Relaxed crystal structures

NaSbO3 (C2/c), relaxed in r2SCAN:
{"group": "C2/c", "cell": {"a": 11.336, "b": 9.112, "c": 5.382, "beta": 98.15}, "sites": [["Na", "4e", 0, 0.8746, 0.25], ["Na", "4e", 0, 0.3039, 0.25], ["Sb", "8f", 0.2454, 0.081, 0.4793], ["O", "8f", 0.1408, 0.0595, 0.1445], ["O", "8f", 0.3521, 0.2515, 0.424], ["O", "8f", 0.3425, 0.0566, -0.1854]]}

NaSbO3 (Ima2), no spin, relaxed in r2SCAN:
{"group": "Ima2", "cell": {"a": 3.963, "b": 7.276, "c": 12.031}, "sites": [["Na", "4b", 0.25, 0.1722, 0], ["Sb", "4b", 0.25, 0.68, 0.2314], ["O", "4b", 0.25, 0.0996, 0.711], ["O", "4b", 0.25, 0.6688, 0.6098], ["O", "4b", 0.25, 0.7146, 0.3828]]}

NaSbO3 (I41), relaxed in r2SCAN:
{"group": "I4_1", "cell": {"a": 8.355, "c": 9.112}, "sites": [["Na", "8b", 0.3876, 0.1535, 0.14], ["Sb", "8b", 0.1191, 0.8592, 0.112], ["O", "8b", 0.3567, 0.8773, 0.0854], ["O", "8b", 0.1263, 0.8623, 0.8952], ["O", "8b", 0.1173, 0.1037, 0.1253]]}

NaSbO3 (Pm-3m), relaxed in r2SCANh:
{"group": "Pm-3m", "cell": {"a": 3.886}, "sites": [["Na", "1b", 0.5, 0.5, 0.5], ["Sb", "1a", 0, 0, 0], ["O", "3d", 0.5, 0, 0]]}

NaSbO3 (Ima2), relaxed in r2SCAN:
{"group": "Ima2", "cell": {"a": 3.963, "b": 7.274, "c": 12.033}, "sites": [["Na", "4b", 0.25, 0.1724, 0], ["Sb", "4b", 0.25, 0.6801, 0.2315], ["O", "4b", 0.25, 0.0996, 0.7111], ["O", "4b", 0.25, 0.6689, 0.6098], ["O", "4b", 0.25, 0.7149, 0.3828]]}

NaSbO3 (C2/m), relaxed in r2SCAN:
{"group": "C2/m", "cell": {"a": 10.224, "b": 6.159, "c": 5.956, "beta": 121.26}, "sites": [["Na", "4i", 0.0654, 0.5, 0.3044], ["Sb", "4i", 0.1295, 0, -0.0698], ["O", "4g", 0, 0.2083, 0], ["O", "8j", 0.3232, 0.1273, 0.2643]]}
